Relaxed structures: P2/c ScNbO4(11-1) on P21/c ZrO2(11-1)

1 cell of ScNbO4(11-1) on 1 of ZrO2(11-1), with [101] along [101]; the film is strained by −1.6% and −2.5% in the plane and +1.9% along its normal. The learned potential PET-MAD placed the film on the substrate, for up to three pairs of terminations. DFT then relaxed up to 6 Å on each side of the interface, with the rest of the substrate held and the rest of the film rigid, and the same atoms of each slab alone.

The interface (14 Nb, 104 O, 14 Sc and 24 Zr atoms), relaxed in r2SCAN+rVV10:
156
Lattice="6.7735 0 0 3.2502 6.5664 0 0 0 53.76" pbc="T T F"
O 4.405 2.139 7.15
O 1.409 1.271 7.598
O 6.147 4.508 7.686
Zr 6.158 2.23 8.041
O 6.006 0.114 8.078
O 3.123 4.295 8.299
Zr 4.511 5.889 8.317
Zr 3.013 2.236 8.581
Zr 7.934 5.181 8.596
O 3.235 0.074 9.112
O 7.782 3.197 9.296
O 4.978 2.363 9.648
O 4.263 6.176 10.286
O 8.239 5.456 10.678
O 2.769 2.034 10.872
Zr 6.24 6.392 11.217
O 6.053 4.342 11.366
Zr 8.021 3.399 11.453
Zr 4.729 2.778 11.64
O 6.696 1.851 11.769
Zr 9.738 6.395 11.911
O 3.222 4.189 12.233
O 4.497 0.752 12.416
O 4.926 6.53 12.794
O 7.801 3.821 13.478
O 4.98 3.032 13.856
O 9.509 6.17 14.046
Zr 2.99 3.955 14.377
O 2.789 1.919 14.532
Zr 4.752 1.017 14.64
Zr 1.475 0.35 14.798
O 6.688 6.014 14.906
Zr 6.487 3.979 15.062
O 6.742 1.763 15.393
O 4.497 4.901 15.583
O 8.45 4.113 15.96
O 4.551 1.404 16.645
O 1.73 0.616 17.022
O 6.259 3.754 17.212
Zr 6.514 1.538 17.544
O 9.563 6.069 17.699
Zr 4.752 5.167 17.807
Zr 8.249 4.5 17.965
O 3.438 3.598 18.073
Zr 3.237 1.562 18.228
O 6.742 5.913 18.559
O 1.247 2.485 18.75
O 5.2 1.696 19.127
O 4.551 5.554 19.812
O 8.498 4.74 20.194
O 3.019 1.358 20.37
Zr 6.507 5.698 20.717
Zr 1.503 2.738 20.969
O 6.312 3.684 21.033
O 6.921 1.182 21.1
Zr 4.998 2.064 21.143
Zr 3.233 5.743 21.393
O 3.486 3.499 21.788
O 4.768 0.052 21.907
O 5.178 6.094 22.258
O 8.116 2.749 23.011
O 5.229 2.15 23.364
O 3.048 5.542 23.533
Zr 3.257 3.165 23.916
O 6.906 5.299 24.068
Zr 5.057 0.218 24.237
Zr 5.007 6.18 24.298
Zr 6.758 3.299 24.506
O 3.205 1.214 24.775
O 4.801 4.18 24.806
O 6.905 1.153 25.154
O 1.887 3.634 25.305
O 8.42 6.232 26.276
O 5.025 6.128 26.454
O 6.532 3.655 26.654
Nb 6.812 0.732 27.159
O 3.652 3.303 27.204
Sc 8.497 4.241 27.226
Sc 3.383 1.075 27.383
O 1.46 1.867 27.536
Nb 5.072 4.453 27.525
O 5.385 1.499 28.088
O 3.444 5.726 28.337
O 6.615 5.805 28.352
O 8.251 3.963 29.292
O 5.319 3.954 29.387
O 3.218 1.731 29.57
O 7.149 1.374 30.203
Sc 5.175 2.022 30.181
Nb 6.843 5.272 30.224
Nb 1.829 2.512 30.536
Sc 3.443 5.794 30.491
O 8.261 6.44 30.518
O 5.395 6.056 31.12
O 3.239 3.934 31.328
O 7.145 3.831 31.511
O 4.979 2.042 32.238
O 2.172 1.953 32.41
O 3.226 6.46 32.629
Sc 1.948 0.087 33.225
Nb 3.58 3.361 33.19
O 7.188 6.09 33.297
O 5.011 4.525 33.495
Nb 5.369 0.689 33.602
Sc 7.002 3.962 33.566
O 2.2 4.156 34.163
O 6.776 2.097 34.382
O 3.969 2.008 34.553
O 1.767 0.206 35.293
O 5.733 0.117 35.465
O 6.787 4.625 35.684
Nb 7.141 1.525 36.245
Sc 8.76 4.818 36.28
O 3.976 4.255 36.352
O 1.799 2.69 36.549
Sc 3.789 2.127 36.621
Nb 5.407 5.42 36.657
O 5.761 2.321 37.217
O 3.563 0.261 37.436
O 0.757 0.172 37.608
O 8.578 4.937 38.348
O 5.771 4.848 38.52
O 3.575 2.789 38.738
Sc 5.547 2.982 39.335
Nb 7.179 6.256 39.299
O 7.537 2.419 39.406
O 5.36 0.854 39.604
Sc 0.577 0.291 39.675
Nb 2.195 3.584 39.711
O 2.549 0.485 40.272
O 3.601 4.992 40.491
O 7.568 4.903 40.663
O 5.366 3.102 41.403
O 2.53 3.033 41.577
O 7.153 0.924 41.776
Sc 2.384 1.133 42.301
Nb 4.005 4.401 42.334
O 4.355 0.539 42.444
O 5.413 5.564 42.678
Nb 5.787 1.717 42.777
Sc 7.399 4.949 42.776
O 2.624 5.175 43.374
O 7.127 3.107 43.589
O 4.317 3.023 43.691
O 2.156 1.252 44.322
O 6.021 1.133 44.629
O 7.207 5.558 44.86
Sc 9.246 5.766 45.349
Nb 7.431 2.555 45.557
Nb 2.559 0.029 45.654
Sc 4.161 3.006 45.73
O 4.39 5.178 45.717
O 2.192 3.682 45.919
O 6.023 3.247 46.453
O 1.002 1.062 46.609
O 3.748 1.107 46.587

The strained slab of P2/c ScNbO4(11-1) alone (14 Nb, 56 O and 14 Sc atoms), relaxed in r2SCAN+rVV10:
84
Lattice="6.7735 0 0 3.2502 6.5664 0 0 0 33.6" pbc="T T F"
O 4.733 5.877 6.617
O 8.771 5.854 6.654
O 6.504 3.698 6.799
O 3.572 3.275 7.335
O 1.384 1.767 7.523
Sc 8.378 3.945 7.499
Nb 6.731 0.355 7.571
Nb 5.103 4.404 7.694
Sc 3.307 1.196 7.887
O 5.339 1.393 8.385
O 6.51 5.824 8.602
O 3.607 5.708 8.916
O 8.219 3.928 9.54
O 5.41 3.845 9.656
O 3.144 1.771 9.871
Sc 5.139 1.999 10.465
Nb 6.756 5.237 10.454
O 7.124 1.397 10.57
O 8.193 6.408 10.791
Nb 1.765 2.56 10.91
Sc 3.391 5.823 10.941
O 5.39 6.028 11.459
O 3.237 3.922 11.666
O 7.181 3.865 11.84
O 4.978 2.041 12.58
O 2.171 1.952 12.752
O 3.225 6.46 12.97
Nb 3.578 3.36 13.531
Sc 1.947 0.086 13.566
O 7.187 6.089 13.638
O 5.01 4.525 13.836
Nb 5.368 0.688 13.943
Sc 7.001 3.962 13.907
O 2.199 4.155 14.504
O 6.774 2.096 14.723
O 3.968 2.007 14.894
O 1.766 0.206 15.634
O 5.732 0.117 15.806
O 6.786 4.624 16.025
Nb 7.14 1.524 16.586
Sc 8.758 4.817 16.621
O 3.975 4.254 16.693
O 1.798 2.689 16.89
Sc 3.788 2.126 16.962
Nb 5.406 5.419 16.998
O 5.76 2.32 17.559
O 3.562 0.261 17.777
O 0.756 0.172 17.949
O 8.577 4.937 18.689
O 5.77 4.848 18.861
O 3.573 2.789 19.08
Nb 7.177 6.255 19.64
O 7.536 2.419 19.747
Sc 5.546 2.982 19.676
O 5.359 0.854 19.945
Sc 0.576 0.291 20.017
Nb 2.194 3.584 20.052
O 2.548 0.484 20.613
O 3.6 4.992 20.832
O 7.567 4.903 21.004
O 5.365 3.101 21.744
O 2.529 3.032 21.918
O 7.152 0.923 22.117
Sc 2.383 1.132 22.642
Nb 4.003 4.4 22.675
O 4.354 0.538 22.785
O 5.412 5.563 23.019
Nb 5.785 1.716 23.118
Sc 7.397 4.948 23.117
O 2.623 5.175 23.715
O 7.126 3.106 23.93
O 4.316 3.022 24.032
O 2.155 1.251 24.663
O 6.02 1.133 24.97
O 7.206 5.557 25.202
Sc 9.245 5.765 25.69
Nb 7.43 2.554 25.899
Nb 2.558 0.029 25.995
Sc 4.16 3.005 26.071
O 4.389 5.178 26.058
O 2.191 3.682 26.26
O 6.022 3.246 26.794
O 3.747 1.107 26.928
O 1.001 1.061 26.95
